Relaxed crystal structures

Al5Sb3Te3 (Pmm2), relaxed in r2SCAN+rVV10:
{"group": "Pmm2", "cell": {"a": 4.283, "b": 12.847, "c": 6.114}, "sites": [["Al", "1a", 0, 0, 0], ["Al", "2g", 0, 0.342, 0.0114], ["Al", "2h", 0.5, 0.1699, 0.5034], ["Sb", "1c", 0.5, 0, 0.2555], ["Sb", "2g", 0, 0.1724, 0.7588], ["Te", "1b", 0, 0.5, 0.757], ["Te", "2h", 0.5, 0.3457, 0.2786]]}
